Relaxed surfaces of TmV17B36 (P6/mmm)

Miller indices refer to the conventional cell with roughly a = 9.0 Å, c = 6.1 Å. A slab's termination, or an adsorbate's site, needn't be the most stable one. Unless it was free, the lattice is the bulk crystal's, which may come from another functional.

A (10-11) slab (108 B, 3 Tm and 51 V atoms), relaxed in r2SCAN with the first 63 atoms held:
162
Lattice="8.9946 0 0 4.4973 9.9076 0 0 0 29.6048" pbc="T T F"
B 8.995 1.407 12.299
B 3.008 1.468 12.328
B 5.986 1.468 12.328
V 3.017 3.783 12.464
V 5.978 3.783 12.464
Tm 8.995 3.783 12.464
B 3.008 6.099 12.599
B 5.986 6.099 12.599
B 8.995 6.159 12.628
B 4.497 5.409 13.129
B 7.465 5.465 13.174
B 10.524 5.465 13.174
V 7.476 7.743 13.245
V 10.513 7.743 13.245
V 4.497 7.716 13.266
B 2.999 0.118 13.401
B 5.995 0.118 13.401
B 8.995 0.102 13.401
B 5.995 9.344 13.937
B 8.995 9.347 13.921
B 11.994 9.344 13.937
V 1.508 1.729 14.078
V 4.497 1.742 14.068
V 7.486 1.729 14.078
B 4.497 4.046 14.2
B 7.465 4.076 14.265
B 10.524 4.076 14.265
B 3.008 3.368 14.746
B 5.986 3.368 14.746
B 8.995 3.382 14.811
V 3.038 5.675 14.87
V 5.957 5.675 14.87
V 8.995 5.675 14.87
B 8.995 7.968 14.93
B 5.986 7.982 14.995
B 12.003 7.982 14.995
B 4.497 7.304 15.54
B 7.465 7.274 15.475
B 10.524 7.274 15.475
V 4.497 9.608 15.673
V 7.486 9.621 15.663
V 10.503 9.621 15.663
B 2.999 2.006 15.804
B 5.995 2.006 15.804
B 8.995 2.002 15.819
B 1.498 1.325 16.339
B 4.497 1.34 16.339
B 7.497 1.325 16.339
V 4.497 3.634 16.475
V 7.476 3.607 16.496
V 10.513 3.607 16.496
B 4.497 5.941 16.611
B 7.465 5.885 16.567
B 10.524 5.885 16.567
B 8.995 5.191 17.113
B 3.008 5.251 17.141
B 5.986 5.251 17.141
V 5.978 7.567 17.277
Tm 8.995 7.567 17.277
V 12.011 7.567 17.277
B 4.497 0.035 17.441
B 5.986 9.882 17.413
B 12.003 9.882 17.413
Tm 4.497 9.695 7.329
B 8.995 2.405 7.841
V 3.06 0.146 7.868
V 5.934 0.146 7.868
B 2.993 2.37 7.869
B 6.002 2.37 7.869
B 1.493 1.675 8.089
B 4.497 1.723 8.053
B 7.502 1.675 8.089
V 7.495 3.912 8.55
V 10.494 3.912 8.55
V 4.497 3.928 8.592
B 4.497 6.312 8.628
B 7.494 6.298 8.623
B 10.495 6.298 8.623
B 3 5.599 8.884
B 5.995 5.599 8.884
B 8.995 5.605 8.874
B 1.499 0.255 9.322
B 7.495 0.255 9.322
V 8.995 7.843 9.348
B 4.497 0.28 9.398
V 6.019 7.818 9.364
V 11.971 7.818 9.364
B 4.497 9.475 9.863
B 7.491 9.493 9.933
B 10.498 9.493 9.933
V 8.995 1.878 10.045
V 3.023 1.898 10.098
V 5.972 1.898 10.098
B 8.995 4.217 10.094
B 3.005 4.232 10.16
B 5.99 4.232 10.16
B 4.497 3.529 10.722
B 7.468 3.496 10.656
B 10.521 3.496 10.656
V 4.497 5.819 10.896
V 7.484 5.831 10.894
V 10.505 5.831 10.894
B 4.497 8.128 10.988
B 7.494 8.127 10.996
B 10.495 8.127 10.996
B 5.99 7.434 11.513
B 11.999 7.434 11.513
B 8.995 7.45 11.517
B 1.526 2.094 11.737
B 7.468 2.094 11.737
V 6.004 9.729 11.663
V 11.985 9.729 11.663
V 8.995 9.755 11.679
B 4.497 2.155 11.787
B 4.497 9.196 17.942
B 7.468 9.257 17.994
B 10.521 9.257 17.994
V 2.989 1.613 18.068
V 6.006 1.613 18.068
V 8.995 1.588 18.061
B 3.003 3.896 18.216
B 5.992 3.896 18.216
B 8.995 3.879 18.212
B 1.5 3.191 18.765
B 4.497 3.196 18.764
B 7.494 3.191 18.765
V 4.497 5.514 18.836
V 7.485 5.496 18.844
V 10.504 5.496 18.844
B 4.497 7.814 19.004
B 7.467 7.85 19.078
B 10.522 7.85 19.078
B 5.989 7.109 19.561
B 8.995 7.133 19.641
B 12.001 7.109 19.561
V 5.964 9.471 19.654
V 8.995 9.488 19.672
V 12.025 9.471 19.654
B 1.499 1.875 19.958
B 4.497 1.882 19.962
B 7.496 1.875 19.958
V 2.991 3.548 20.352
V 6.003 3.548 20.352
V 8.995 3.547 20.354
B 2.997 1.198 20.479
B 5.997 1.198 20.479
B 8.995 1.195 20.467
B 2.999 5.743 20.848
B 5.995 5.743 20.848
B 8.995 5.745 20.868
B 4.497 5.053 21.072
B 7.494 5.053 21.093
B 10.495 5.053 21.093
V 4.497 7.427 21.136
V 7.481 7.431 21.186
V 10.508 7.431 21.186
B 4.497 9.626 21.42
B 7.491 9.629 21.428
B 10.498 9.629 21.428
B 5.993 8.895 21.751
B 8.995 8.885 21.755
B 11.996 8.895 21.751

A (0001) slab (72 B, 2 Tm and 34 V atoms), relaxed in r2SCAN with the first 54 atoms held:
108
Lattice="8.9946 0 0 -4.4973 7.7895 0 0 0 26.017" pbc="T T F"
V 0 0 10.711
V 3.038 0 10.711
V 5.957 0 10.711
V -1.519 2.631 10.711
V 1.519 2.631 10.711
V 4.497 2.597 10.711
V -2.978 5.159 10.711
V 0 5.193 10.711
V 2.978 5.159 10.711
B 1.53 0.883 12.175
B 4.497 0.867 12.245
B 7.465 0.883 12.175
B 3.008 1.737 12.235
B 5.986 1.737 12.235
B 0 1.766 12.175
B 0 3.474 12.235
B 2.999 3.461 12.245
B 5.995 3.461 12.245
B -1.498 4.328 12.245
B 1.498 4.328 12.245
B 4.497 4.316 12.235
B 4.497 6.023 12.175
B -1.489 6.053 12.235
B 1.489 6.053 12.235
B -2.968 6.906 12.175
B 0 6.923 12.245
B 2.968 6.906 12.175
Tm 0 0 13.772
V 3.017 0 13.772
V 5.978 0 13.772
V -1.508 2.613 13.772
V 1.508 2.613 13.772
V 4.497 2.597 13.772
V -2.989 5.177 13.772
V 0 5.193 13.772
V 2.989 5.177 13.772
B 4.497 0.867 15.3
B 3.008 1.737 15.31
B 5.986 1.737 15.31
B 0 3.474 15.31
B 2.999 3.461 15.3
B 5.995 3.461 15.3
B -1.498 4.328 15.3
B 1.498 4.328 15.3
B 4.497 4.316 15.31
B -1.489 6.053 15.31
B 1.489 6.053 15.31
B 0 6.923 15.3
B 1.53 0.883 15.37
B 7.465 0.883 15.37
B 0 1.766 15.37
B 4.497 6.023 15.37
B -2.968 6.906 15.37
B 2.968 6.906 15.37
Tm 0 0 7.135
V 3.05 0 7.841
V 5.945 0 7.841
V -1.525 2.641 7.841
V 1.525 2.641 7.841
V 4.497 2.597 7.842
V -2.972 5.148 7.841
V 2.972 5.148 7.841
V 0 5.193 7.842
B 1.495 0.863 9.123
B 7.499 0.863 9.123
B 0 1.727 9.123
B 4.497 6.063 9.123
B -3.002 6.926 9.123
B 3.002 6.926 9.123
B 4.497 0.869 9.178
B 2.997 1.73 9.172
B 5.998 1.73 9.172
B 0 3.46 9.172
B 3.001 3.46 9.178
B 5.993 3.46 9.178
B -1.496 4.329 9.178
B 1.496 4.329 9.178
B 4.497 4.329 9.172
B -1.501 6.059 9.172
B 1.501 6.059 9.172
B 0 6.92 9.178
V 0 0 16.832
V 3.023 0 16.8
V 5.971 0 16.8
V -1.512 2.618 16.8
V 1.512 2.618 16.8
V 4.497 2.597 16.778
V -2.986 5.171 16.8
V 0 5.193 16.778
V 2.986 5.171 16.8
B 1.502 0.867 18.332
B 4.497 0.87 18.33
B 7.493 0.867 18.332
B 0 1.734 18.332
B 2.998 1.731 18.33
B 5.997 1.731 18.33
B 0 3.462 18.33
B 3.002 3.46 18.33
B 5.992 3.46 18.33
B -1.495 4.33 18.33
B 1.495 4.33 18.33
B 4.497 4.328 18.33
B -1.499 6.059 18.33
B 1.499 6.059 18.33
B 4.497 6.056 18.332
B -2.996 6.923 18.332
B 0 6.92 18.33
B 2.996 6.923 18.332

A (11-21) slab (108 B, 3 Tm and 51 V atoms), relaxed in r2SCAN with the first 65 atoms held:
162
Lattice="10.8805 0 0 -0.2728 10.8771 0 0 0 26.7091" pbc="T T F"
B 10.515 0.89 11.274
B 0.626 10.534 11.274
V 5.939 2.348 11.505
V 2.198 5.996 11.505
V 9.361 9.598 11.527
B 5.067 0.22 11.81
B 3.811 1.378 11.775
B 1.282 3.844 11.775
B 0.093 5.071 11.81
B 8.51 7.484 11.816
B 7.269 8.695 11.816
V 10.092 2.959 12.132
V 6.423 6.586 12.085
V 2.705 10.163 12.132
B 9.259 0.825 12.431
B 8.022 2.027 12.418
B 5.608 4.486 12.433
B 4.344 5.719 12.433
B 1.825 8.071 12.418
B 0.593 9.277 12.431
Tm 3.445 3.532 12.721
V 10.608 7.158 12.721
V 6.89 10.784 12.721
B 2.546 1.346 13.008
B 1.282 2.579 13.008
B 9.748 5.038 13.023
B 8.512 6.24 13.01
B 6.025 8.665 13.01
B 4.792 9.871 13.023
V 7.679 4.106 13.309
V 3.912 7.779 13.309
V 0.467 0.479 13.356
B 6.797 1.994 13.631
B 1.823 6.845 13.631
B 10.229 9.247 13.625
B 8.988 10.458 13.625
B 5.608 3.221 13.666
B 3.079 5.687 13.666
V 4.692 1.069 13.936
V 0.951 4.717 13.936
V 8.137 8.344 13.914
B 2.58 0.158 14.235
B 0.093 2.583 14.235
B 9.748 3.797 14.233
B 7.256 6.175 14.167
B 5.991 7.408 14.167
B 3.551 9.84 14.233
V 8.885 1.673 14.533
V 5.167 5.299 14.533
V 1.45 8.924 14.533
B 6.784 0.757 14.832
B 0.587 6.801 14.832
B 10.242 8.015 14.831
B 7.755 10.44 14.831
B 4.344 3.189 14.899
B 3.079 4.422 14.899
V 9.384 5.88 15.129
V 5.643 9.528 15.129
V 2.198 2.254 15.152
B 1.347 0.14 15.441
B 0.106 1.35 15.441
B 8.512 3.752 15.435
B 7.256 4.91 15.399
B 4.727 7.377 15.399
B 3.538 8.603 15.435
B 7.988 7.038 7.707
B 6.835 8.162 7.707
V 5.939 6.09 8.125
B 5.079 4.024 8.239
B 3.896 5.178 8.239
B 8.02 5.612 8.546
B 5.409 8.158 8.546
V 3.009 3.085 8.661
V 9.968 6.631 8.678
V 6.379 10.131 8.678
Tm 10.575 10.843 8.665
B 2.219 1.058 8.891
B 1.002 2.245 8.891
B 9.287 4.581 8.875
B 4.346 9.398 8.875
B 5.104 2.609 9.162
V 7.104 3.674 9.231
B 2.48 5.167 9.162
V 3.495 7.194 9.231
B 6.354 1.456 9.348
B 1.296 6.388 9.348
B 9.697 8.71 9.418
B 8.464 9.913 9.418
V 4.216 0.559 9.745
V 0.453 4.229 9.745
V 7.636 7.83 9.794
B 10.506 2.081 9.913
B 9.239 3.247 9.89
B 3.015 9.317 9.89
B 1.817 10.555 9.913
B 6.807 5.72 10.021
B 5.548 6.949 10.021
V 8.377 1.165 10.369
V 4.717 4.836 10.367
V 0.955 8.403 10.369
B 3.856 2.662 10.537
B 2.565 3.922 10.537
B 6.307 0.258 10.602
B 0.1 6.312 10.602
B 9.735 7.514 10.633
B 7.268 9.92 10.633
V 1.733 1.777 10.957
V 8.883 5.384 10.974
V 5.16 9.015 10.974
B 8.041 3.26 11.199
B 6.804 4.477 11.219
B 4.305 6.914 11.219
B 3.057 8.12 11.199
V 6.416 2.81 15.714
V 2.648 6.484 15.714
V 9.886 10.137 15.702
B 5.55 0.715 16.051
B 4.301 1.925 16.07
B 1.817 4.348 16.07
B 0.576 5.566 16.051
B 9.061 8.026 16.093
B 7.797 9.259 16.093
V 10.609 3.435 16.275
V 3.168 10.692 16.275
B 9.75 1.319 16.626
B 8.484 2.516 16.626
Tm 6.893 7.068 16.574
B 2.303 8.545 16.626
B 1.074 9.78 16.626
B 5.998 4.864 16.687
B 4.712 6.118 16.687
V 7.642 0.419 16.887
V 3.914 4.013 16.92
V 0.227 7.65 16.887
B 9.111 6.775 17.315
B 6.544 9.278 17.315
B 3.096 1.944 17.407
B 1.866 3.144 17.407
V 8.201 4.504 17.428
B 10.24 5.569 17.404
V 4.297 8.311 17.428
B 5.31 10.376 17.404
V 1.014 1.039 17.464
B 5.979 3.642 17.797
B 3.491 6.068 17.797
B 9.849 0.161 17.985
V 5.203 1.562 18.009
V 1.431 5.24 18.009
B -0.086 9.85 17.985
V 8.783 9.006 18.069
B 7.224 2.619 18.157
B 2.437 7.288 18.157
B 3.059 0.591 18.408
B 0.514 3.073 18.408
B 10.217 4.228 18.416
B 3.97 10.32 18.416
V 9.338 2.2 18.538
V 1.965 9.39 18.538
B 8.499 0.096 18.954
B 7.345 1.202 18.966
B 1.017 7.373 18.966
B -0.117 8.499 18.954
